Relaxed structures: amorphous Sb49Se27Te24

A learned potential made each cell by melting and quenching, and DFT then relaxed it at 0 K.

A cell of the glass, with its volume free (Sb48Se27Te24), relaxed in r2SCAN+rVV10:
99
Lattice="14.8773 0 0 0 14.8773 0 0 0 14.8773" pbc="T T T"
Se 3.023 2.852 0.042
Sb 4.145 13.849 0.085
Te 11.285 1.204 0.23
Sb 8.237 6.892 0.19
Sb 13.855 3.359 0.319
Te 6.899 9.412 0.273
Sb 4.173 8.546 0.454
Se 12.893 10.689 0.537
Sb 1.486 4.793 0.89
Se 7.84 3.573 1.517
Se 4.665 6.238 1.565
Sb 10.4 10.143 1.565
Sb 6.215 1.515 1.727
Sb 13.046 14.435 1.908
Se 5.42 13.106 2.244
Se 0.231 1.139 2.372
Te 0.824 8.021 2.503
Te 1.804 11.886 2.518
Te 11.644 7.821 2.584
Te 8.295 0.016 2.847
Sb 9.82 2.384 2.917
Te 12.896 4.423 2.853
Sb 3.169 9.482 3.125
Te 10.781 12.147 3.514
Sb 9.27 6.576 3.604
Te 8.028 9.132 3.632
Sb 13.655 11.732 3.742
Sb 3.393 13.878 3.793
Se 4.859 2.13 3.913
Se 11.901 0.527 4.177
Sb 13.875 2.255 4.391
Sb 6.194 4.271 4.65
Sb 14.149 8.953 4.79
Sb 1.456 4.352 4.881
Te 3.285 6.521 5.333
Te 7.095 12.536 5.329
Te 8.555 3.104 5.702
Sb 9.807 9.634 5.835
Se 0.933 14.272 5.754
Se 1.37 9.855 6.011
Sb 4.363 12.231 5.983
Sb 5.704 9.062 6.353
Sb 14.49 5.876 6.529
Sb 9.489 6.841 6.559
Sb 14.076 12.327 6.573
Se 2.616 2.876 6.727
Te 12.027 4.502 6.706
Se 6.855 6.748 6.743
Sb 6.542 0.595 6.818
Sb 4.671 4.522 7.182
Sb 11.921 14.113 7.385
Sb 7.739 10.714 7.581
Sb 1.955 7.658 7.737
Se 4.496 14.032 7.839
Te 12.42 10.045 7.857
Sb 1.41 0.129 8.133
Te 13.644 1.237 8.362
Se 8.496 0.359 8.648
Se 5.511 2.308 8.65
Te 4.229 8.959 8.764
Sb 0.392 4.342 8.873
Sb 8.059 2.881 9.334
Sb 11.388 5.494 9.407
Te 0.845 12.314 9.402
Se 2.473 5.628 9.581
Te 8.457 8.525 9.645
Sb 14.686 9.479 9.553
Sb 12.117 12.576 9.825
Se 13.732 6.07 10.195
Te 5.667 11.802 10.481
Se 11.052 3.171 10.619
Sb 7.33 6.044 10.603
Sb 9.222 12.583 10.566
Se 12.793 9.406 11.392
Sb 0.05 0.225 11.498
Se 12.375 14.804 11.486
Sb 6.257 0.124 11.58
Se 2.106 9.342 11.611
Te 3.409 0.379 11.72
Sb 3.013 11.848 11.755
Sb 7.058 9.738 11.979
Te 7.12 2.861 12.059
Te 5.059 6.76 12.124
Se 0.205 2.793 12.192
Se 9.29 14.647 12.201
Sb 2.828 3.094 12.334
Sb 9.501 6.678 12.428
Se 9.369 10.925 12.588
Sb 10.336 3.922 13.065
Sb 12.49 12.573 13.199
Te 1.348 6.233 13.35
Sb 13.18 8.563 13.791
Se 12.484 5.178 13.881
Se 6.541 14.108 13.994
Sb 1.177 8.975 14.099
Te 0.006 13.777 14.127
Se 3.886 11.372 14.19
Sb 5.961 5.231 14.414
Sb 10.014 13.569 14.495

A cell of the glass, with its volume free (Sb50Se27Te24), relaxed in r2SCAN+rVV10:
101
Lattice="14.9217 0 0 0 14.9217 0 0 0 14.9217" pbc="T T T"
Se 1.348 1.235 0.143
Sb 0.376 5.34 0.191
Te 11.342 11.295 0.31
Sb 11.899 14.286 0.307
Sb 3.865 14.816 0.437
Sb 2.941 3.932 0.632
Te 10.702 7.346 0.643
Te 6.756 8.554 0.705
Se 12.216 2.325 0.935
Sb 7.817 1.125 0.952
Se 3.987 6.256 1.283
Sb 6.526 5.823 1.72
Se 6.393 13.92 1.664
Te 14.165 13.894 2.048
Se 0.837 9.738 2.342
Sb 9.193 10.583 2.28
Se 6.058 2.764 2.446
Sb 14.29 2.459 2.646
Sb 13.695 5.324 2.582
Sb 3.439 9.804 2.621
Sb 12.878 11.515 2.885
Sb 4.113 1.165 3.093
Se 2.436 3.175 3.116
Sb 9.896 1.367 3.205
Te 9.414 4.242 3.345
Se 3.296 12.301 3.303
Sb 10.403 12.945 3.467
Se 0.776 5.939 4.066
Te 10.977 8.975 4.073
Te 6.714 10.178 4.309
Sb 5.594 12.853 4.497
Sb 0.268 8.439 4.628
Se 6.03 6.158 4.962
Sb 7.184 3.527 5.12
Te 12.979 2.551 5.218
Te 8.132 0.63 5.277
Se 2.731 8.512 5.342
Te 1.229 14.877 5.418
Se 13.884 11.6 5.589
Sb 13.364 14.291 5.673
Sb 3.804 5.332 5.929
Sb 9.417 7.064 5.852
Se 10.065 12.579 6.014
Sb 0.828 2.655 6.179
Te 4.485 2.524 6.517
Se 11.919 6.776 6.483
Sb 11.589 10.53 6.573
Sb 2.012 11.817 6.729
Sb 7.303 10.611 7.126
Te 4.658 12.745 7.241
Se 8.514 4.456 7.348
Se 9.158 8.814 7.797
Sb 12.33 4.618 7.851
Se 5.399 9.053 7.958
Sb 6.41 0.878 8.073
Te 14.52 8.67 8.071
Sb 2.451 9.226 8.084
Sb 0.083 5.654 8.483
Te 10.811 1.042 8.735
Sb 3.553 6.185 8.712
Sb 13.692 14.274 8.661
Te 0.244 2.493 8.901
Se 1.034 12.841 8.933
Se 12.081 12.163 9.142
Sb 6.298 6.868 9.301
Te 7.998 13.186 9.294
Sb 8.021 2.983 9.451
Sb 3.657 3.473 9.86
Se 4.716 0.356 10.016
Se 11.212 4.994 10.181
Sb 14.743 10.487 10.502
Sb 10.437 13.749 10.505
Se 6.05 4.151 10.807
Sb 12.025 2.57 10.922
Se 2.262 9.745 10.891
Sb 6.747 10.675 10.983
Sb 14.763 5.818 11.38
Te 13.081 8.224 11.689
Sb 2.439 6.97 11.753
Sb 6.62 14.907 11.817
Te 5.746 8.036 11.878
Se 2.403 4.145 12.1
Te 2.31 13.592 12.138
Te 9.699 2.034 12.478
Sb 0.762 1.021 12.577
Te 9.128 10.55 12.552
Te 13.156 14.54 12.621
Sb 5.432 12.479 12.91
Se 14.492 11.251 13.413
Sb 11.252 5.593 13.459
Sb 8.455 7.666 13.576
Te 5.255 1.693 13.71
Sb 13.375 3.614 13.794
Se 8.979 14.193 14
Se 7.26 5.031 14.144
Sb 13.986 8.856 14.338
Sb 1.784 7.85 14.46
Te 3.572 10.345 14.583
Sb 1.601 12.439 14.638
Sb 7.676 12.1 14.749
Sb 9.484 3.715 14.771

A cell of the glass, with its volume free (Sb48Se27Te24), relaxed in r2SCAN+rVV10:
99
Lattice="14.6931 0 0 0 14.6931 0 0 0 14.6931" pbc="T T T"
Sb 10.825 5.681 0.157
Te 4.511 6.963 0.188
Te 2.319 14.634 0.21
Se 5.114 3.184 0.28
Sb 8.414 4.285 0.877
Se 13.577 2.479 1.112
Se 0.337 6.215 1.171
Sb 8.165 13.3 1.305
Se 10.36 0.029 1.361
Sb 10.54 9.675 1.462
Se 12.803 11.502 1.477
Sb 14.186 8.805 1.555
Sb 5.159 1.014 1.697
Sb 3.568 4.729 1.69
Te 8.132 7.876 1.749
Sb 3.212 11.843 1.901
Sb 12.892 4.815 2.152
Te 3.717 9.111 2.748
Sb 14.172 0.62 2.841
Sb 6.52 10.313 2.933
Se 12.024 8.027 3.017
Se 3.058 2.09 3.293
Te 9.418 11.388 3.474
Sb 11.659 13.923 3.494
Te 7.316 1.625 3.576
Se 5.195 5.297 3.652
Se 5.1 12.629 3.681
Te 11.042 3.341 4.406
Te 0.562 4.637 4.453
Se 1.331 8.114 4.843
Te 0.733 12.149 4.856
Sb 8.56 4.725 5.048
Sb 13.015 10.535 5.095
Sb 3.367 14.665 5.107
Se 6.398 9.178 5.226
Sb 3.958 3.692 5.304
Sb 2.823 10.184 5.337
Sb 13.989 2.11 5.384
Sb 10.228 0.737 5.521
Sb 12.901 5.766 5.539
Te 9.916 7.191 5.926
Sb 5.793 1.436 5.959
Sb 8.562 10.186 6.246
Sb 14.203 8.376 6.705
Te 7.541 12.867 6.723
Se 12.435 0.293 6.781
Se 5.877 5.989 6.864
Te 1.539 1.339 6.966
Te 11.834 11.723 7.389
Te 8.488 3.39 7.509
Se 13.502 4.287 7.608
Sb 4.022 7.666 7.708
Se 1.996 6.079 7.834
Sb 0.484 12.644 8.041
Te 3.37 13.414 8.061
Te 1.15 9.914 8.618
Sb 9.473 7.491 8.724
Se 7.712 9.398 8.673
Sb 11.529 3.018 8.803
Sb 11.94 9.133 8.895
Sb 4.801 3.228 9.05
Sb 6.855 5.26 9.188
Sb 4.626 11.114 9.223
Sb 8.762 12.421 9.225
Sb 6.118 0.268 9.589
Sb 2.173 4.268 9.657
Te 8.933 0.454 10.118
Te 13.719 1.886 10.248
Te 13.249 6.655 10.283
Te 5.056 7.582 10.356
Sb 12.295 14.11 10.579
Se 6.463 12.433 10.698
Sb 10.933 5.138 10.762
Se 14.649 12.959 10.757
Se 2.594 0.912 11.079
Te 11.186 10.555 11.218
Sb 2.678 11.496 11.286
Sb 5.047 2.009 11.664
Se 8.013 3.29 11.747
Sb 3.447 5.626 11.913
Se 1.672 7.608 11.959
Sb 13.83 10.329 12.238
Te 8.792 7.452 12.357
Sb 0.837 1.602 12.918
Sb 4.019 13.584 12.899
Te 11.982 3.783 13.038
Se 11.767 14.084 13.11
Sb 6.997 5.351 13.213
Sb 14.329 6.123 13.181
Sb 3.392 9.426 13.189
Se 1.634 3.984 13.501
Sb 9.165 2.056 13.822
Te 9.015 11.466 13.871
Se 12.846 8.446 13.952
Sb 7.256 9.161 14.041
Sb 13.776 12.615 14.04
Se 7.103 0.398 14.234
Se 1.446 10.414 14.547
Se 4.999 11.722 14.675

A cell of the glass, with its volume free (Sb50Se27Te24), relaxed in r2SCAN+rVV10:
101
Lattice="14.9678 0 0 0 14.9678 0 0 0 14.9678" pbc="T T T"
Sb 2.946 0.483 0.106
Te 2.43 12.487 0.14
Sb 9.895 7.268 0.159
Sb 9.594 14.646 0.359
Sb 13.224 11.155 0.648
Sb 5.801 0.286 0.711
Te 12.246 0.527 0.675
Sb 0.373 4.456 0.834
Sb 14.271 7.211 0.762
Sb 7.268 6.409 0.97
Sb 11.828 3.606 1.42
Se 8.718 9.874 1.612
Te 5.699 12.698 1.933
Te 9.198 2.533 2
Se 2.004 1.124 2.442
Te 11.352 6.278 2.473
Te 0.322 10.202 2.605
Sb 14.919 14.436 2.772
Te 3.835 5.386 3.001
Sb 2.006 12.44 2.983
Sb 6.259 3.75 3.119
Te 4.268 9.48 3.289
Sb 12.948 11.841 3.412
Sb 1.185 4.432 3.639
Te 10.627 13.656 3.607
Te 5.141 1.241 3.868
Se 12.725 3.076 3.865
Se 0.728 6.967 3.923
Sb 11.31 9.443 3.883
Sb 7.993 11.516 3.952
Sb 7.843 0.03 4.168
Sb 6.795 8.889 4.475
Sb 10.426 4.003 4.729
Sb 2.869 7.464 5.38
Te 7.119 5.116 5.505
Sb 3.837 11.185 5.574
Se 9.768 10.492 5.704
Se 12.641 8.222 5.768
Se 1.741 13.873 5.783
Se 7.071 13.241 5.921
Te 9.406 1.507 6.124
Se 1.664 9.791 6.107
Se 12.942 0.213 6.153
Sb 10.991 13.278 6.451
Sb 4.367 2.115 6.937
Te 13.176 11.434 6.914
Se 1.613 2.485 7.006
Sb 10.463 7.299 6.964
Te 5.537 9.318 7.001
Se 11.33 4.826 7.062
Sb 14.756 13.746 7.343
Sb 7.225 2.973 7.411
Se 1.502 6.359 7.505
Sb 13.861 2.305 8.135
Sb 4.482 14.415 8.226
Te 7.296 6.784 8.716
Sb 2.388 9.138 8.843
Sb 2.099 4.246 8.87
Se 4.737 3.802 8.953
Se 2.11 11.753 9.038
Te 14.581 8.535 9.242
Te 9.225 10.904 9.3
Se 6.555 0.471 9.509
Sb 11.521 7.165 9.678
Te 10.699 14.224 9.704
Sb 11.41 2.001 9.83
Te 13.931 4.626 9.912
Sb 8.807 3.146 10.011
Sb 14.831 0.266 10.07
Sb 6.999 9.3 10.053
Sb 13.658 11.049 10.191
Te 2.687 0.314 10.311
Se 5.459 11.979 10.394
Sb 9.076 5.967 10.751
Sb 11.121 9.722 11.038
Sb 7.123 13.726 11.436
Se 3.296 9.148 11.528
Sb 3.027 11.781 11.491
Sb 12.391 13.692 11.96
Se 6.466 4.454 12.056
Se 2.484 5.077 12.192
Sb 4.36 2.977 12.312
Sb 0.673 8.251 12.336
Se 0.165 1.617 12.467
Sb 14.9 4.212 12.503
Se 0.031 10.78 12.511
Te 8.239 8.781 12.628
Sb 12.009 1.548 12.807
Te 9.123 1.195 12.924
Se 5.341 14.815 13.033
Se 13.213 7.154 13.348
Te 10.232 4.804 13.643
Sb 5.88 7.511 13.621
Te 10.646 12.336 13.775
Sb 7.674 3.835 14.498
Se 5.03 9.694 14.77
Se 4.296 3.182 14.947
Sb 2.939 5.645 14.943
Se 1.648 8.227 14.853
Sb 7.18 11.147 14.918
Sb 14.679 13.589 14.921

A cell of the glass, with its volume free (Sb48Se27Te24), relaxed in r2SCAN+rVV10:
99
Lattice="14.8354 0 0 0 14.8354 0 0 0 14.8354" pbc="T T T"
Se 6.377 10.268 0.187
Se 13.175 10.372 0.433
Te 1.107 13.48 0.428
Se 2.229 2.394 0.54
Te 4.997 6.092 0.585
Te 12.955 0.603 0.65
Sb 4.805 2.118 0.688
Se 4.753 14.447 1.344
Se 2.666 9.409 1.448
Sb 7.558 8.39 1.524
Sb 10.314 1.875 1.558
Sb 13.726 8.092 1.575
Te 8.04 4.069 1.978
Se 8.578 12.553 2.006
Sb 4.546 11.12 2.075
Sb 14.216 2.65 2.164
Se 1.369 5.771 2.203
Sb 11.047 7.005 2.282
Te 10.037 9.647 2.321
Sb 0.181 11.777 2.507
Se 11.828 3.749 2.613
Sb 3.456 7.24 2.733
Sb 2.396 14.809 2.733
Sb 7.542 14.767 2.9
Sb 5.845 2.586 3.409
Sb 12.943 13.656 3.58
Se 9.914 0.805 3.931
Sb 6.074 9.365 3.858
Se 14.576 0.761 4.18
Se 4.876 4.922 4.201
Te 13.891 9.244 4.215
Sb 8.106 11.418 4.328
Te 2.417 12.421 4.284
Se 6.39 13.426 4.81
Te 13.739 5.214 5.017
Sb 11.487 6.988 5.133
Te 3.643 1.275 5.338
Sb 12.031 2.828 5.488
Sb 1.27 7.97 5.484
Sb 2.792 3.919 5.553
Sb 9.776 4.658 5.566
Sb 6.797 6.709 5.905
Se 13.043 12.996 6.162
Se 7.33 2.61 6.282
Sb 11.38 11.011 6.302
Se 4.239 10.035 6.56
Sb 4.223 7.399 7.137
Sb 1.697 10.336 7.102
Se 8.554 8.266 7.355
Sb 7.551 10.644 7.477
Te 9.525 14.613 7.459
Sb 6.76 0.41 7.566
Sb 0.088 6.279 7.558
Se 3.757 4.407 7.883
Sb 6.837 4.562 8.024
Sb 0.201 2.68 8.058
Se 12.487 2.906 8.158
Sb 12.285 7.253 8.313
Te 13.164 9.945 8.254
Te 9.667 4.849 8.372
Sb 9.883 12.016 8.6
Se 0.348 0.163 8.806
Te 4.129 13.485 8.953
Te 1.707 8.576 9.421
Sb 12.703 0.048 9.596
Sb 5.762 7.241 9.651
Te 5.77 10.113 9.798
Te 6.512 1.791 10.083
Sb 3.23 2.259 10.202
Se 9.828 9.312 10.612
Te 0.736 3.759 10.656
Se 7.873 12.968 10.93
Sb 2.118 13.075 10.889
Te 12.753 6.333 10.992
Sb 3.411 6.482 11.202
Sb 9.264 0.273 11.443
Sb 14.596 9.289 11.433
Sb 5.549 14.202 11.368
Se 12.297 1.876 11.477
Te 13.268 12.86 11.601
Sb 10.006 6.479 11.759
Te 4.469 3.992 12.12
Sb 7.728 9.946 12.077
Se 2.736 0.465 12.191
Se 6.98 7.429 12.6
Te 3.666 11.385 12.553
Sb 11.546 9.879 12.736
Sb 14.505 1.876 12.864
Te 10.291 3.978 13.306
Se 0.958 7.946 13.299
Sb 11.193 13.816 13.251
Sb 4.528 8.093 13.446
Sb 1.067 10.591 13.783
Se 9.93 11.589 13.816
Te 7.796 0.743 13.878
Sb 7.615 3.621 13.969
Se 10.451 7.859 13.953
Te 13.987 4.344 14.212
Sb 2.007 4.928 14.625

A cell of the glass, with its volume free (Sb50Se27Te24), relaxed in r2SCAN+rVV10:
101
Lattice="14.8529 0 0 0 14.8529 0 0 0 14.8529" pbc="T T T"
Sb 6.662 7.338 0.202
Se 14.416 13.154 0.592
Se 3.218 11.746 0.703
Sb 2.493 1.07 0.752
Sb 5.332 0.67 0.942
Se 8.802 14.728 1.042
Sb 14.12 2.431 1.081
Te 9.906 7.234 1.124
Sb 2.125 8.927 1.34
Sb 11.325 14.094 1.441
Sb 13.335 6.847 1.733
Te 6.446 4.384 1.847
Te 6.852 12.022 1.987
Sb 1.708 13.397 2.045
Se 4.562 8.516 2.272
Se 1.062 6.687 2.426
Te 10.471 11.481 2.407
Sb 9.342 3.984 2.602
Sb 4.495 11.023 3.085
Te 2.67 3.176 3.158
Te 12.555 3.384 3.272
Sb 13.068 10.836 3.348
Se 1.339 10.387 3.364
Sb 5.469 2.355 3.588
Sb 11.644 0.623 4.061
Te 8.558 1.738 4.092
Te 12.503 8.147 4.135
Se 8.931 9.392 4.303
Te 14.141 14.057 4.273
Sb 6.79 13.465 4.514
Se 4.079 14.083 4.453
Sb 3.175 6.05 4.749
Sb 8.004 7.007 4.804
Sb 0.758 8.481 5.192
Sb 1.643 1.318 5.394
Te 9.885 13.058 5.534
Sb 10.333 5.361 5.636
Te 5.65 4.829 5.664
Se 6.051 11.281 5.699
Se 3.391 8.382 6.017
Sb 12.801 11.676 6.158
Sb 14.548 3.281 6.544
Sb 3.542 12.517 6.526
Sb 8.875 10.405 6.697
Se 0.468 10.625 6.779
Se 3.599 2.267 6.946
Sb 8.41 3.671 7.006
Se 6.804 0.344 7.125
Sb 1.935 4.993 7.213
Te 7.148 7.931 7.331
Se 1.345 14.132 7.281
Te 10.63 1.86 7.413
Te 11.499 9.431 7.479
Se 0.17 6.965 7.694
Sb 9.126 14.275 8.07
Te 11.502 5.928 8.156
Sb 4.937 6.038 8.198
Sb 5.158 13.688 8.64
Sb 1.605 8.907 8.742
Sb 2.855 0.654 8.895
Te 12.269 13.537 8.956
Te 14.747 2.23 9.091
Sb 8.791 5.508 9.278
Se 5.219 9.582 9.466
Sb 11.776 2.893 9.838
Se 5.994 4.509 9.85
Se 2.654 12.461 10.025
Sb 11.552 10.999 10.236
Te 8.748 11.433 10.244
Se 2.505 6.714 10.527
Se 14.612 9.505 10.579
Se 9.515 3.685 11.033
Sb 8.352 8.611 11.142
Sb 4.658 11.462 11.194
Sb 11.851 0.288 11.289
Se 13.759 5.972 11.266
Sb 2.529 3.59 11.61
Sb 4.668 7.874 11.554
Sb 5.411 0.703 11.664
Te 9.022 0.441 11.773
Se 0.233 14.794 11.819
Se 10.833 8.323 11.934
Sb 14.539 3.717 12.224
Sb 0.609 7.694 12.218
Sb 2.595 0.852 12.631
Se 3.34 9.754 12.749
Te 7.626 5.832 12.806
Te 12.137 12.211 12.962
Sb 0.147 12.421 13.007
Te 7.21 9.741 13.531
Sb 10.289 5.52 13.679
Sb 8.56 13.249 13.702
Sb 5.656 13.491 13.656
Sb 6.005 2.707 13.836
Se 4.1 6.659 14.161
Te 11.937 1.748 14.263
Sb 3.497 4.112 14.315
Sb 10.741 9.583 14.333
Se 0.01 4.611 14.716
Sb 9.413 2.949 14.763
Te 13.542 9.088 14.791
